Relaxed crystal structures

Ca3Al4B12 (I4/mmm), relaxed in r2SCAN:
{"group": "I4/mmm", "cell": {"a": 4.151, "c": 28.143}, "sites": [["Ca", "2b", 0, 0, 0.5], ["Ca", "4e", 0, 0, 0.3629], ["B", "4e", 0, 0, 0.0295], ["B", "16n", 0, 0.2985, 0.0735], ["B", "4e", 0, 0, 0.1179], ["Al", "4e", 0, 0, 0.193], ["Al", "4d", 0, 0.5, 0.25]]}

Ca3Mg2Si2B12 (I4/mmm), relaxed in r2SCAN:
{"group": "I4/mmm", "cell": {"a": 4.177, "c": 27.789}, "sites": [["Ca", "2b", 0, 0, 0.5], ["Ca", "4e", 0, 0, 0.3602], ["B", "4e", 0, 0, 0.0299], ["B", "16n", 0, 0.2981, 0.0743], ["B", "4e", 0, 0, 0.1192], ["Si", "4e", 0, 0, 0.1915], ["Mg", "4d", 0, 0.5, 0.25]]}

Ca3Al2B14 (I4/mmm), no spin, relaxed in r2SCAN:
{"group": "I4/mmm", "cell": {"a": 4.064, "c": 25.259}, "sites": [["Ca", "2b", 0, 0, 0.5], ["Ca", "4e", 0, 0, 0.3499], ["B", "4e", 0, 0, 0.033], ["B", "16n", 0, 0.2983, 0.0821], ["B", "4e", 0, 0, 0.133], ["B", "4e", 0, 0, 0.2017], ["Al", "4d", 0, 0.5, 0.25]]}

Ca3Mg2B14 (I4/mmm), no spin, relaxed in r2SCAN:
{"group": "I4/mmm", "cell": {"a": 4.103, "c": 26.18}, "sites": [["Ca", "2b", 0, 0, 0.5], ["Ca", "4e", 0, 0, 0.3537], ["B", "4e", 0, 0, 0.0318], ["B", "16n", 0, 0.2982, 0.0791], ["B", "4e", 0, 0, 0.1289], ["B", "4e", 0, 0, 0.1931], ["Mg", "4d", 0, 0.5, 0.25]]}

Ca3Si2B14 (I4/mmm), no spin, relaxed in r2SCAN:
{"group": "I4/mmm", "cell": {"a": 4.082, "c": 24.497}, "sites": [["Ca", "2b", 0, 0, 0.5], ["Ca", "4e", 0, 0, 0.3457], ["B", "4e", 0, 0, 0.0341], ["B", "16n", 0, 0.2983, 0.0845], ["B", "4e", 0, 0, 0.1365], ["B", "4e", 0, 0, 0.2075], ["Si", "4d", 0, 0.5, 0.25]]}

Ca3Al2Si2B12 (I4/mmm), relaxed in r2SCAN:
{"group": "I4/mmm", "cell": {"a": 4.158, "c": 26.888}, "sites": [["Ca", "2b", 0, 0, 0.5], ["Ca", "4e", 0, 0, 0.3584], ["B", "4e", 0, 0, 0.0308], ["B", "16n", 0, 0.2988, 0.0767], ["B", "4e", 0, 0, 0.1228], ["Si", "4e", 0, 0, 0.1976], ["Al", "4d", 0, 0.5, 0.25]]}

Na2CaAl2Si2B12 (I4/mmm), no spin, relaxed in r2SCAN:
{"group": "I4/mmm", "cell": {"a": 4.166, "c": 26.961}, "sites": [["Ca", "2b", 0, 0, 0.5], ["Na", "4e", 0, 0, 0.3621], ["B", "4e", 0, 0, 0.031], ["B", "16n", 0, 0.2984, 0.0763], ["B", "4e", 0, 0, 0.1214], ["Si", "4e", 0, 0, 0.1962], ["Al", "4d", 0, 0.5, 0.25]]}

Li2Ca3Si2B12 (I4/mmm), relaxed in r2SCAN:
{"group": "I4/mmm", "cell": {"a": 4.119, "c": 28.045}, "sites": [["Ca", "2b", 0, 0, 0.5], ["Ca", "4e", 0, 0, 0.3594], ["B", "4e", 0, 0, 0.0297], ["B", "16n", 0, 0.2985, 0.0737], ["B", "4e", 0, 0, 0.1189], ["Si", "4e", 0, 0, 0.1902], ["Li", "4d", 0, 0.5, 0.25]]}
